Relaxed structures from a DFT study of these cases:
- a single Co adatom on bare monoclinic HfO2(-111)
- a 2-atom Co cluster on bare monoclinic HfO2(-111)
- a 3-atom Co cluster on bare monoclinic HfO2(-111)
- a 4-atom Co cluster on bare monoclinic HfO2(-111)
- a 5-atom Co cluster on bare monoclinic HfO2(-111)
- a 6-atom Co cluster on bare monoclinic HfO2(-111)

They can include metastable forms and reference structures, such as a clean host or a free molecule. Learned potentials proposed many of the starting structures, and made any amorphous part.

A slab (Co5Hf36O72, net moment 9 μB), relaxed in rev-vdW-DF2 with the first 36 atoms held:
113
Lattice="11.8704 0 0 -4.9449 11.0328 0 0 0 27.3" pbc="T T F"
O 7.924 3.174 2
O 2.319 6.852 2
O -3.286 10.529 2
O 10.59 0.416 2.448
O 4.985 4.093 2.448
O -0.62 7.771 2.448
O 4.385 0.5 2.553
O -1.22 4.177 2.553
O 5.045 7.855 2.553
O 8.164 0.628 2.949
Hf 9.442 2.306 2.904
O 2.559 4.306 2.949
Hf 3.837 5.984 2.904
O -3.046 7.983 2.949
Hf -1.768 9.662 2.904
O 1.771 1.988 3.136
O 8.036 5.665 3.136
O 2.431 9.343 3.136
Hf 3.79 2.556 3.16
Hf -1.815 6.234 3.16
Hf 4.451 9.911 3.16
Hf 6.25 0.095 3.445
Hf 0.579 0.316 3.425
Hf 0.645 3.772 3.445
Hf 6.844 3.994 3.425
Hf 6.91 7.45 3.445
Hf 1.239 7.671 3.425
O 5.826 2.098 3.943
O 0.221 5.776 3.943
O 6.486 9.454 3.943
O -0.571 2.208 4.154
O 5.695 5.886 4.154
O 0.09 9.564 4.154
O 8.513 3.06 4.492
O 2.908 6.738 4.492
O -2.697 10.416 4.492
O -1.873 6.581 5.148
O 4.385 10.257 5.131
O 3.735 2.889 5.152
O 6.634 0.188 5.508
O 1.038 3.858 5.51
O 7.3 7.519 5.515
O 0.222 0.271 5.747
O 6.496 3.942 5.751
O 0.888 7.61 5.759
Hf -0.127 5.703 6.041
Hf 5.48 2.013 6.053
Hf 6.152 9.385 6.069
O 4.211 0.429 6.244
O -1.404 4.107 6.188
O 4.88 7.77 6.236
Hf -0.291 2.242 6.287
Hf 5.983 5.922 6.298
Hf 0.387 9.602 6.307
Hf 8.53 3.533 6.497
Hf 2.93 7.205 6.513
Hf -2.69 10.853 6.534
O 9.637 1.687 6.61
O 4.031 5.336 6.569
O -1.548 9.022 6.596
Hf 8.375 0.067 6.765
Hf 2.775 3.752 6.765
Hf -2.845 7.471 6.796
O 1.766 1.828 7.071
O 8.027 5.52 7.102
O 2.428 9.183 7.07
O 7.207 1.919 7.326
O 1.612 5.572 7.329
O -3.978 9.281 7.285
O 5.107 10.229 7.623
O 4.535 2.891 7.709
O -1.088 6.527 7.681
O -0.229 2.802 8.3
O 0.42 10.061 8.327
O 5.957 6.26 8.358
O 8.803 3.582 8.639
O 3.252 7.209 8.641
O -2.367 10.956 8.696
O 8.021 0.003 8.904
O 2.455 3.642 8.895
O -3.175 7.38 8.888
O 0.075 0.184 9.294
Hf 1.456 1.757 9.281
Hf 7.713 5.457 9.328
Hf 7.593 2.016 9.382
Hf 2.02 5.655 9.385
Hf 2.042 9.119 9.397
O 6.24 8.784 9.538
Hf -3.669 9.397 9.567
Hf 4.484 3.239 9.698
Hf -1.109 6.834 9.656
O 0.919 7.415 9.697
Hf 5.044 10.526 9.665
O 6.495 3.831 9.786
O 5.675 1.502 9.905
Hf -1.231 3.471 9.882
O 0.129 5.091 9.944
Hf 5.027 7.165 9.898
Hf -0.515 10.829 9.971
O -1.427 8.849 10.113
O 9.443 1.66 10.299
O 3.885 5.267 10.316
O -2.338 5.294 10.363
O 3.891 8.961 10.414
O 3.226 1.716 10.562
O 0.273 2.518 10.852
O 6.705 6.436 10.89
O 1.045 9.977 10.851
Co -0.015 0.65 11.283
Co 2.322 0.357 11.737
Co 7.727 7.792 11.779
Co -2.303 9.042 11.79
Co -4.287 9.94 12.461

A slab (Co5Hf36O72, net moment 9 μB), relaxed in PBEsol with the first 36 atoms held:
113
Lattice="11.8704 0 0 -4.9449 11.0328 0 0 0 27.3" pbc="T T F"
O 7.924 3.174 2
O 2.319 6.852 2
O -3.286 10.529 2
O 10.59 0.416 2.448
O 4.985 4.093 2.448
O -0.62 7.771 2.448
O 4.385 0.5 2.553
O -1.22 4.177 2.553
O 5.045 7.855 2.553
O 8.164 0.628 2.949
Hf 9.442 2.306 2.904
O 2.559 4.306 2.949
Hf 3.837 5.984 2.904
O -3.046 7.983 2.949
Hf -1.768 9.662 2.904
O 1.771 1.988 3.136
O 8.036 5.665 3.136
O 2.431 9.343 3.136
Hf 3.79 2.556 3.16
Hf -1.815 6.234 3.16
Hf 4.451 9.911 3.16
Hf 6.25 0.095 3.445
Hf 0.579 0.316 3.425
Hf 0.645 3.772 3.445
Hf 6.844 3.994 3.425
Hf 6.91 7.45 3.445
Hf 1.239 7.671 3.425
O 5.826 2.098 3.943
O 0.221 5.776 3.943
O 6.486 9.454 3.943
O -0.571 2.208 4.154
O 5.695 5.886 4.154
O 0.09 9.564 4.154
O 8.513 3.06 4.492
O 2.908 6.738 4.492
O -2.697 10.416 4.492
O 3.738 2.886 5.13
O -1.876 6.573 5.134
O 4.398 10.257 5.124
O 6.636 0.186 5.497
O 1.028 3.858 5.492
O 7.295 7.521 5.504
O 0.223 0.269 5.727
O 6.503 3.946 5.727
O 0.886 7.615 5.731
Hf 5.482 2.011 6.027
Hf -0.133 5.7 6.019
Hf 6.154 9.379 6.045
O 4.221 0.425 6.22
O -1.401 4.103 6.176
O 4.877 7.775 6.205
Hf -0.287 2.24 6.268
Hf 5.981 5.921 6.271
Hf 0.382 9.603 6.295
Hf 8.535 3.535 6.486
Hf 2.924 7.216 6.484
Hf -2.682 10.866 6.505
O 9.645 1.681 6.601
O 4.031 5.349 6.553
O -1.559 9.025 6.564
Hf 8.379 0.069 6.741
Hf 2.772 3.767 6.723
Hf -2.842 7.471 6.768
O 1.765 1.832 7.032
O 2.422 9.191 7.031
O 8.022 5.516 7.082
O -3.973 9.291 7.25
O 7.218 1.924 7.28
O 1.609 5.589 7.274
O 4.527 2.906 7.636
O -1.088 6.543 7.639
O 5.117 10.201 7.621
O -0.212 2.802 8.265
O 5.968 6.32 8.302
O 0.381 9.999 8.312
O 8.816 3.576 8.62
O 3.211 7.221 8.597
O -2.325 10.986 8.648
O 2.442 3.674 8.815
O -3.167 7.386 8.843
O 3.067 11.03 8.843
Hf 1.479 1.776 9.247
O 0.096 0.17 9.285
Hf 7.589 2.007 9.322
Hf 7.709 5.467 9.296
Hf 1.992 5.66 9.321
Hf 2.03 9.115 9.333
Hf -3.61 9.444 9.462
Hf 4.5 3.281 9.6
Hf -1.121 6.838 9.606
Hf 5.058 10.559 9.621
O 6.509 3.827 9.7
O 0.898 7.411 9.658
O 6.304 8.778 9.677
O 5.671 1.503 9.833
Hf -1.222 3.44 9.835
Hf 4.982 7.146 9.826
O 0.118 5.074 9.898
Hf -0.51 10.833 9.976
O 9.436 1.614 10.208
O 3.871 5.296 10.225
O -1.494 8.813 10.183
O -2.34 5.318 10.308
O 3.905 8.979 10.306
O 3.271 1.882 10.459
O 0.219 2.413 10.794
O 6.628 6.369 10.818
O 1.062 9.976 10.793
Co 0.315 0.514 11.287
Co 7.243 8.058 11.454
Co 2.463 0.609 11.732
Co -2.457 9.459 11.697
Co -4.37 9.838 12.64

A slab (Co5Hf36O72, net moment 9 μB), relaxed in rev-vdW-DF2 with the first 36 atoms held:
113
Lattice="11.8704 0 0 -4.9449 11.0328 0 0 0 27.3" pbc="T T F"
O 7.924 3.174 2
O 2.319 6.852 2
O -3.286 10.529 2
O 10.59 0.416 2.448
O 4.985 4.093 2.448
O -0.62 7.771 2.448
O 4.385 0.5 2.553
O -1.22 4.177 2.553
O 5.045 7.855 2.553
O 8.164 0.628 2.949
Hf 9.442 2.306 2.904
O 2.559 4.306 2.949
Hf 3.837 5.984 2.904
O -3.046 7.983 2.949
Hf -1.768 9.662 2.904
O 1.771 1.988 3.136
O 8.036 5.665 3.136
O 2.431 9.343 3.136
Hf 3.79 2.556 3.16
Hf -1.815 6.234 3.16
Hf 4.451 9.911 3.16
Hf 6.25 0.095 3.445
Hf 0.579 0.316 3.425
Hf 0.645 3.772 3.445
Hf 6.844 3.994 3.425
Hf 6.91 7.45 3.445
Hf 1.239 7.671 3.425
O 5.826 2.098 3.943
O 0.221 5.776 3.943
O 6.486 9.454 3.943
O -0.571 2.208 4.154
O 5.695 5.886 4.154
O 0.09 9.564 4.154
O 8.513 3.06 4.492
O 2.908 6.738 4.492
O -2.697 10.416 4.492
O -1.873 6.58 5.148
O 4.385 10.258 5.131
O 3.734 2.888 5.152
O 6.634 0.189 5.507
O 1.039 3.858 5.51
O 7.301 7.521 5.516
O 0.223 0.271 5.746
O 6.497 3.941 5.752
O 0.887 7.609 5.758
Hf -0.128 5.702 6.042
Hf 5.48 2.013 6.054
Hf 6.15 9.385 6.069
O 4.211 0.429 6.242
O -1.404 4.107 6.187
O 4.88 7.77 6.236
Hf -0.291 2.242 6.287
Hf 5.982 5.922 6.298
Hf 0.387 9.602 6.306
Hf 8.53 3.533 6.497
Hf 2.929 7.204 6.514
Hf -2.689 10.854 6.533
O 9.637 1.687 6.613
O 4.031 5.335 6.569
O -1.548 9.022 6.596
Hf 8.375 0.067 6.766
Hf 2.775 3.753 6.765
Hf -2.844 7.469 6.795
O 1.766 1.828 7.071
O 8.027 5.521 7.101
O 2.427 9.183 7.068
O 7.207 1.917 7.327
O 1.612 5.572 7.329
O -3.978 9.282 7.288
O 5.104 10.227 7.621
O 4.536 2.892 7.71
O -1.089 6.526 7.681
O -0.229 2.804 8.299
O 0.42 10.062 8.326
O 5.957 6.259 8.358
O 8.802 3.583 8.638
O 3.251 7.211 8.642
O -2.367 10.954 8.692
O 8.021 0.002 8.906
O 2.454 3.643 8.896
O -3.175 7.379 8.887
O 0.075 0.184 9.283
Hf 1.454 1.758 9.281
Hf 7.712 5.456 9.327
Hf 7.594 2.015 9.383
Hf 2.019 5.656 9.386
Hf 2.042 9.119 9.397
O 6.241 8.783 9.536
Hf -3.664 9.4 9.56
Hf 4.484 3.239 9.698
Hf -1.111 6.834 9.656
O 0.916 7.417 9.694
Hf 5.049 10.522 9.665
O 6.494 3.831 9.784
O 5.674 1.502 9.906
Hf -1.233 3.47 9.883
O 0.13 5.092 9.948
Hf 5.027 7.164 9.899
Hf -0.516 10.831 9.968
O -1.433 8.851 10.107
O 9.442 1.664 10.299
O 3.884 5.267 10.319
O -2.339 5.293 10.362
O 3.894 8.958 10.416
O 3.225 1.711 10.559
O 0.271 2.518 10.851
O 6.707 6.437 10.89
O 1.039 9.971 10.851
Co -0.008 0.649 11.274
Co 2.314 0.345 11.728
Co 7.743 7.785 11.777
Co -2.288 9.023 11.802
Co -4.278 9.929 12.458

A slab (Co6Hf36O72, net moment 12 μB), relaxed in r2SCAN+rVV10 with the first 36 atoms held:
114
Lattice="11.8704 0 0 -4.9449 11.0328 0 0 0 27.3" pbc="T T F"
O 7.924 3.174 2
O 2.319 6.852 2
O -3.286 10.529 2
O 10.59 0.416 2.448
O 4.985 4.093 2.448
O -0.62 7.771 2.448
O 4.385 0.5 2.553
O -1.22 4.177 2.553
O 5.045 7.855 2.553
O 8.164 0.628 2.949
Hf 9.442 2.306 2.904
O 2.559 4.306 2.949
Hf 3.837 5.984 2.904
O -3.046 7.983 2.949
Hf -1.768 9.662 2.904
O 1.771 1.988 3.136
O 8.036 5.665 3.136
O 2.431 9.343 3.136
Hf 3.79 2.556 3.16
Hf -1.815 6.234 3.16
Hf 4.451 9.911 3.16
Hf 6.25 0.095 3.445
Hf 0.579 0.316 3.425
Hf 0.645 3.772 3.445
Hf 6.844 3.994 3.425
Hf 6.91 7.45 3.445
Hf 1.239 7.671 3.425
O 5.826 2.098 3.943
O 0.221 5.776 3.943
O 6.486 9.454 3.943
O -0.571 2.208 4.154
O 5.695 5.886 4.154
O 0.09 9.564 4.154
O 8.513 3.06 4.492
O 2.908 6.738 4.492
O -2.697 10.416 4.492
O 3.736 2.882 5.133
O -1.871 6.582 5.137
O 4.394 10.253 5.121
O 6.634 0.182 5.495
O 1.031 3.863 5.496
O 7.301 7.522 5.506
O 0.224 0.269 5.731
O 6.495 3.939 5.729
O 0.887 7.617 5.741
Hf 5.483 2.014 6.034
Hf -0.135 5.71 6.035
Hf 6.158 9.382 6.053
O 4.217 0.432 6.24
O -1.401 4.106 6.171
O 4.888 7.772 6.222
Hf -0.293 2.242 6.266
Hf 5.982 5.917 6.271
Hf 0.386 9.601 6.295
Hf 8.538 3.532 6.477
O 4.028 5.347 6.544
Hf 2.935 7.21 6.487
Hf -2.684 10.865 6.503
O 9.644 1.681 6.59
O -1.548 9.033 6.576
Hf 8.377 0.066 6.739
Hf 2.77 3.77 6.723
Hf -2.836 7.47 6.777
O 1.765 1.841 7.024
O 2.453 9.181 7.032
O 8.024 5.508 7.059
O 7.218 1.917 7.286
O 1.611 5.599 7.29
O -3.965 9.29 7.262
O 4.532 2.912 7.649
O 5.124 10.238 7.603
O -1.103 6.537 7.66
O -0.225 2.803 8.267
O 5.942 6.242 8.316
O 0.486 10.065 8.291
O 8.82 3.565 8.603
O 3.223 7.238 8.62
O -2.394 11.002 8.653
O 2.44 3.678 8.821
O -3.227 7.339 8.84
O 3.089 11.023 8.865
Hf 1.469 1.783 9.226
O 0.105 0.177 9.305
Hf 7.603 2 9.33
Hf 7.709 5.429 9.267
Hf 1.998 5.668 9.34
Hf 2.067 9.094 9.328
O 6.264 8.781 9.536
Hf -3.644 9.382 9.49
Hf 4.491 3.265 9.616
Hf -1.138 6.861 9.646
Hf 5.076 10.539 9.615
O 6.512 3.801 9.726
O 0.903 7.43 9.685
O 5.686 1.486 9.808
Hf -1.22 3.462 9.843
Hf 5.049 7.158 9.847
O -1.485 8.905 9.771
Hf -0.582 10.896 9.847
O 0.117 5.093 9.9
O 9.464 1.634 10.225
O 3.875 5.279 10.239
O -2.359 5.288 10.313
O 3.91 8.976 10.35
O 3.255 1.783 10.381
O 0.277 2.471 10.799
O 6.685 6.378 10.814
O 1.063 9.949 10.854
Co 0.233 0.611 11.343
Co -2.051 8.995 11.684
Co 7.99 7.483 11.768
Co 2.622 0.215 11.987
Co -0.174 10.064 12.285
Co -4.084 9.719 12.353

A slab (Co6Hf36O72, net moment 12 μB), relaxed in r2SCAN+rVV10 with the first 36 atoms held:
114
Lattice="11.8704 0 0 -4.9449 11.0328 0 0 0 27.3" pbc="T T F"
O 7.924 3.174 2
O 2.319 6.852 2
O -3.286 10.529 2
O 10.59 0.416 2.448
O 4.985 4.093 2.448
O -0.62 7.771 2.448
O 4.385 0.5 2.553
O -1.22 4.177 2.553
O 5.045 7.855 2.553
O 8.164 0.628 2.949
Hf 9.442 2.306 2.904
O 2.559 4.306 2.949
Hf 3.837 5.984 2.904
O -3.046 7.983 2.949
Hf -1.768 9.662 2.904
O 1.771 1.988 3.136
O 8.036 5.665 3.136
O 2.431 9.343 3.136
Hf 3.79 2.556 3.16
Hf -1.815 6.234 3.16
Hf 4.451 9.911 3.16
Hf 6.25 0.095 3.445
Hf 0.579 0.316 3.425
Hf 0.645 3.772 3.445
Hf 6.844 3.994 3.425
Hf 6.91 7.45 3.445
Hf 1.239 7.671 3.425
O 5.826 2.098 3.943
O 0.221 5.776 3.943
O 6.486 9.454 3.943
O -0.571 2.208 4.154
O 5.695 5.886 4.154
O 0.09 9.564 4.154
O 8.513 3.06 4.492
O 2.908 6.738 4.492
O -2.697 10.416 4.492
O 3.727 2.901 5.108
O -1.872 6.555 5.137
O 4.398 10.26 5.134
O 6.639 0.162 5.504
O 1.02 3.863 5.492
O 7.302 7.532 5.501
O 0.231 0.26 5.736
O 6.494 3.951 5.729
O 0.895 7.621 5.733
Hf -0.126 5.693 6.034
Hf 6.142 9.386 6.024
Hf 5.502 2.028 6.052
O 4.227 0.416 6.219
O 4.872 7.788 6.173
Hf -0.275 2.242 6.292
O -1.382 4.104 6.257
Hf 5.977 5.914 6.27
Hf 0.374 9.595 6.275
Hf 8.53 3.5 6.523
Hf 2.938 7.22 6.473
O -1.58 9.022 6.549
Hf -2.665 10.898 6.492
O 9.664 1.668 6.571
O 4.036 5.371 6.593
Hf 2.771 3.747 6.719
Hf -2.834 7.438 6.736
Hf 8.365 0.123 6.767
O 1.768 1.837 7.032
O 8.037 5.497 7.061
O 2.437 9.202 7.059
O 7.248 1.935 7.253
O 1.61 5.601 7.282
O -3.982 9.28 7.291
O 4.443 2.889 7.551
O 5.179 10.221 7.641
O -1.073 6.589 7.655
O -0.252 2.639 8.32
O 6.047 6.481 8.265
O 0.36 9.905 8.312
O 3.201 7.267 8.601
O -2.352 10.94 8.633
O 8.838 3.574 8.694
O -3.166 7.341 8.835
O 8.036 0.028 8.853
O 2.407 3.666 8.855
O 6.357 3.858 9.288
Hf 7.718 5.436 9.267
Hf 1.975 5.689 9.318
Hf 2.115 9.116 9.26
Hf -3.582 9.348 9.333
O 5.576 1.416 9.383
Hf 1.385 1.772 9.364
Hf 7.526 2.031 9.542
Hf 4.4 3.241 9.576
Hf -1.119 6.94 9.622
Hf 5.162 10.524 9.598
O 0.261 0.068 9.661
O 0.904 7.481 9.718
O 0.058 5.162 9.815
Hf 5.041 7.162 9.821
Hf -0.552 10.847 9.845
Hf -1.181 3.465 9.945
O 6.402 8.773 9.886
O 9.746 1.469 10.134
O 3.847 5.343 10.187
O -1.722 8.95 10.237
O 3.939 8.998 10.302
O 3.273 1.633 10.473
O -2.362 5.473 10.452
O 0.39 2.622 10.81
O 6.5 6.162 10.803
O 1.071 10.016 10.794
Co 6.114 4.319 11.367
Co 8.632 4.183 11.723
Co 6.751 0.431 11.781
Co 8.916 1.808 11.839
Co 4.639 2.162 11.97
Co 6.901 2.56 12.465

A slab (Co6Hf36O72, net moment 12 μB), relaxed in r2SCAN+rVV10 with the first 36 atoms held:
114
Lattice="11.8704 0 0 -4.9449 11.0328 0 0 0 27.3" pbc="T T F"
O 7.924 3.174 2
O 2.319 6.852 2
O -3.286 10.529 2
O 10.59 0.416 2.448
O 4.985 4.093 2.448
O -0.62 7.771 2.448
O 4.385 0.5 2.553
O -1.22 4.177 2.553
O 5.045 7.855 2.553
O 8.164 0.628 2.949
Hf 9.442 2.306 2.904
O 2.559 4.306 2.949
Hf 3.837 5.984 2.904
O -3.046 7.983 2.949
Hf -1.768 9.662 2.904
O 1.771 1.988 3.136
O 8.036 5.665 3.136
O 2.431 9.343 3.136
Hf 3.79 2.556 3.16
Hf -1.815 6.234 3.16
Hf 4.451 9.911 3.16
Hf 6.25 0.095 3.445
Hf 0.579 0.316 3.425
Hf 0.645 3.772 3.445
Hf 6.844 3.994 3.425
Hf 6.91 7.45 3.445
Hf 1.239 7.671 3.425
O 5.826 2.098 3.943
O 0.221 5.776 3.943
O 6.486 9.454 3.943
O -0.571 2.208 4.154
O 5.695 5.886 4.154
O 0.09 9.564 4.154
O 8.513 3.06 4.492
O 2.908 6.738 4.492
O -2.697 10.416 4.492
O 3.736 2.885 5.134
O -1.868 6.588 5.135
O 4.394 10.263 5.11
O 6.626 0.185 5.495
O 1.036 3.857 5.499
O 7.302 7.522 5.503
O 0.228 0.27 5.735
O 6.499 3.946 5.729
O 0.888 7.616 5.736
Hf 5.477 2.014 6.032
Hf -0.129 5.71 6.022
Hf 6.164 9.383 6.054
O 4.218 0.427 6.248
O -1.394 4.109 6.169
O 4.885 7.772 6.201
Hf -0.287 2.237 6.271
Hf 5.981 5.918 6.265
Hf 0.383 9.598 6.293
Hf 8.543 3.545 6.474
Hf 2.939 7.222 6.487
Hf -2.686 10.854 6.532
O 9.646 1.688 6.607
O 4.031 5.346 6.559
O -1.552 9.026 6.575
Hf 8.376 0.067 6.718
Hf 2.77 3.762 6.731
Hf -2.849 7.483 6.778
O 2.435 9.191 7.028
O 1.774 1.825 7.055
O 8.04 5.526 7.059
O 7.218 1.932 7.275
O 1.618 5.602 7.287
O -3.978 9.285 7.28
O -1.093 6.54 7.645
O 5.097 10.21 7.569
O 4.529 2.905 7.65
O -0.211 2.817 8.263
O 5.987 6.286 8.298
O 0.426 10.012 8.308
O 8.816 3.598 8.601
O 3.253 7.251 8.621
O -2.366 10.944 8.694
O 8.004 0.006 8.847
O 2.444 3.671 8.831
O -3.176 7.391 8.866
O 0.098 0.192 9.258
Hf 1.458 1.766 9.265
Hf 7.582 2.026 9.309
Hf 7.734 5.454 9.268
Hf 2.018 5.672 9.326
Hf 2.059 9.131 9.363
O 6.24 8.8 9.548
Hf 4.49 3.265 9.614
Hf -1.101 6.854 9.601
Hf -3.659 9.41 9.592
Hf 5.051 10.644 9.573
O 6.505 3.822 9.682
O 0.926 7.428 9.653
O 5.675 1.501 9.824
Hf -1.216 3.489 9.823
Hf 5.039 7.132 9.828
O 0.138 5.102 9.887
Hf -0.505 10.832 9.938
O -1.439 8.84 10.084
O 9.45 1.673 10.188
O 3.889 5.281 10.234
O -2.324 5.321 10.31
O 3.253 1.812 10.447
O 3.934 8.998 10.437
O 0.241 2.491 10.804
O 6.677 6.329 10.799
O 1.058 9.983 10.804
Co -0.059 0.633 11.352
Co 2.445 0.505 11.721
Co 5.664 9.296 11.676
Co 7.603 7.67 11.826
Co -2.178 9.123 11.838
Co -4.16 9.914 12.475

A slab (Co6Hf36O72, net moment 12 μB), relaxed in r2SCAN+rVV10 with the first 36 atoms held:
114
Lattice="11.8704 0 0 -4.9449 11.0328 0 0 0 27.3" pbc="T T F"
O 7.924 3.174 2
O 2.319 6.852 2
O -3.286 10.529 2
O 10.59 0.416 2.448
O 4.985 4.093 2.448
O -0.62 7.771 2.448
O 4.385 0.5 2.553
O -1.22 4.177 2.553
O 5.045 7.855 2.553
O 8.164 0.628 2.949
Hf 9.442 2.306 2.904
O 2.559 4.306 2.949
Hf 3.837 5.984 2.904
O -3.046 7.983 2.949
Hf -1.768 9.662 2.904
O 1.771 1.988 3.136
O 8.036 5.665 3.136
O 2.431 9.343 3.136
Hf 3.79 2.556 3.16
Hf -1.815 6.234 3.16
Hf 4.451 9.911 3.16
Hf 6.25 0.095 3.445
Hf 0.579 0.316 3.425
Hf 0.645 3.772 3.445
Hf 6.844 3.994 3.425
Hf 6.91 7.45 3.445
Hf 1.239 7.671 3.425
O 5.826 2.098 3.943
O 0.221 5.776 3.943
O 6.486 9.454 3.943
O -0.571 2.208 4.154
O 5.695 5.886 4.154
O 0.09 9.564 4.154
O 8.513 3.06 4.492
O 2.908 6.738 4.492
O -2.697 10.416 4.492
O 3.733 2.877 5.137
O -1.867 6.582 5.134
O 4.387 10.255 5.108
O 6.625 0.186 5.493
O 1.037 3.854 5.501
O 7.299 7.517 5.504
O 0.229 0.273 5.729
O 6.5 3.944 5.733
O 0.89 7.615 5.735
Hf 5.479 2.015 6.034
Hf -0.123 5.708 6.023
Hf 6.161 9.383 6.053
O -1.393 4.111 6.173
O 4.888 7.771 6.219
O 4.224 0.426 6.259
Hf -0.288 2.235 6.27
Hf 5.979 5.917 6.276
Hf 0.385 9.596 6.291
Hf 8.544 3.542 6.473
O 4.024 5.345 6.549
Hf 2.939 7.219 6.491
Hf -2.68 10.854 6.524
O 9.641 1.694 6.594
O -1.547 9.023 6.569
Hf 8.376 0.069 6.718
Hf 2.771 3.76 6.736
Hf -2.845 7.478 6.768
O 2.429 9.192 7.031
O 1.773 1.819 7.061
O 8.043 5.524 7.059
O 7.216 1.924 7.282
O 1.623 5.602 7.291
O -3.962 9.29 7.254
O -1.085 6.544 7.641
O 5.103 10.245 7.551
O 4.533 2.913 7.655
O -0.219 2.801 8.265
O 5.965 6.224 8.313
O 0.408 9.989 8.321
O 8.805 3.589 8.602
O 3.253 7.262 8.633
O -2.374 10.926 8.695
O 2.439 3.662 8.835
O -3.175 7.383 8.854
O 3.065 11.021 8.854
O 0.09 0.18 9.288
Hf 1.452 1.757 9.268
Hf 7.578 2.011 9.317
Hf 7.72 5.437 9.26
Hf 2.024 5.669 9.334
O 6.234 8.77 9.378
Hf 2.045 9.126 9.365
Hf -3.689 9.385 9.543
Hf 4.485 3.26 9.622
Hf -1.101 6.845 9.598
Hf 5.058 10.6 9.575
O 6.509 3.802 9.72
O 0.922 7.421 9.665
O 5.662 1.482 9.813
Hf -1.224 3.484 9.82
Hf 5.054 7.17 9.846
O 0.137 5.093 9.885
Hf -0.521 10.818 9.944
O -1.462 8.821 10.137
O 9.451 1.663 10.185
O 3.883 5.271 10.237
O -2.326 5.32 10.301
O 3.242 1.794 10.453
O 3.933 8.988 10.474
O 0.233 2.483 10.804
O 6.676 6.338 10.794
O 1.051 9.979 10.81
Co -0.151 0.639 11.369
Co 2.363 0.504 11.72
Co 7.408 7.781 11.789
Co -2.299 9.161 11.835
Co 5.3 9.511 11.959
Co -4.309 9.912 12.475

A slab (Co6Hf36O72, net moment 10 μB), relaxed in PBEsol with the first 36 atoms held:
114
Lattice="11.8704 0 0 -4.9449 11.0328 0 0 0 27.3" pbc="T T F"
O 7.924 3.174 2
O 2.319 6.852 2
O -3.286 10.529 2
O 10.59 0.416 2.448
O 4.985 4.093 2.448
O -0.62 7.771 2.448
O 4.385 0.5 2.553
O -1.22 4.177 2.553
O 5.045 7.855 2.553
O 8.164 0.628 2.949
Hf 9.442 2.306 2.904
O 2.559 4.306 2.949
Hf 3.837 5.984 2.904
O -3.046 7.983 2.949
Hf -1.768 9.662 2.904
O 1.771 1.988 3.136
O 8.036 5.665 3.136
O 2.431 9.343 3.136
Hf 3.79 2.556 3.16
Hf -1.815 6.234 3.16
Hf 4.451 9.911 3.16
Hf 6.25 0.095 3.445
Hf 0.579 0.316 3.425
Hf 0.645 3.772 3.445
Hf 6.844 3.994 3.425
Hf 6.91 7.45 3.445
Hf 1.239 7.671 3.425
O 5.826 2.098 3.943
O 0.221 5.776 3.943
O 6.486 9.454 3.943
O -0.571 2.208 4.154
O 5.695 5.886 4.154
O 0.09 9.564 4.154
O 8.513 3.06 4.492
O 2.908 6.738 4.492
O -2.697 10.416 4.492
O 3.719 2.891 5.108
O -1.874 6.554 5.139
O 4.397 10.245 5.133
O 6.633 0.154 5.503
O 1.014 3.865 5.49
O 7.302 7.53 5.5
O 0.234 0.253 5.735
O 6.494 3.953 5.719
O 0.899 7.627 5.726
Hf 5.486 2.028 6.045
Hf -0.13 5.693 6.029
Hf 6.146 9.375 6.02
O 4.225 0.414 6.239
O 4.872 7.785 6.177
Hf -0.273 2.239 6.287
O -1.379 4.103 6.255
Hf 5.977 5.916 6.267
Hf 0.378 9.596 6.285
Hf 8.531 3.501 6.508
Hf 2.933 7.221 6.473
O -1.579 9.019 6.542
Hf -2.672 10.885 6.495
O 9.665 1.665 6.55
O 4.029 5.384 6.58
Hf 2.763 3.765 6.718
Hf -2.829 7.435 6.744
Hf 8.376 0.117 6.759
O 1.763 1.833 7.036
O 8.035 5.496 7.056
O 2.43 9.201 7.077
O 7.253 1.931 7.214
O 1.607 5.614 7.275
O -3.979 9.259 7.298
O 4.444 2.944 7.537
O 5.189 10.218 7.633
O -1.068 6.595 7.659
O -0.284 2.607 8.318
O 6.046 6.47 8.271
O 0.352 9.871 8.34
O 3.193 7.27 8.612
O -2.354 10.911 8.627
O 8.839 3.552 8.673
O 8.045 0.025 8.836
O 2.375 3.674 8.832
O -3.16 7.316 8.851
O 5.518 1.41 9.239
O 6.338 3.846 9.248
Hf 1.379 1.751 9.344
Hf 7.722 5.412 9.257
Hf 1.961 5.698 9.316
Hf 2.123 9.124 9.273
Hf -3.57 9.326 9.345
Hf 7.461 2.034 9.449
Hf 4.356 3.229 9.565
Hf -1.124 6.927 9.635
Hf 5.182 10.483 9.598
O 0.271 0.035 9.668
O 0.039 5.157 9.81
Hf 5.04 7.11 9.838
O 0.9 7.498 9.772
Hf -0.552 10.877 9.84
Hf -1.18 3.439 9.944
O 6.416 8.727 9.914
O 9.769 1.383 10.219
O 3.804 5.324 10.177
O -1.711 8.94 10.245
O 3.949 8.98 10.305
O 3.262 1.65 10.379
O -2.372 5.449 10.494
O 0.394 2.612 10.792
O 6.462 6.036 10.804
O 1.16 10.179 10.825
Co 6.345 4.13 11.294
Co 6.727 0.683 11.666
Co 8.774 1.972 11.668
Co 8.637 4.152 11.697
Co 5.263 2.23 12.004
Co 7.181 2.798 12.929
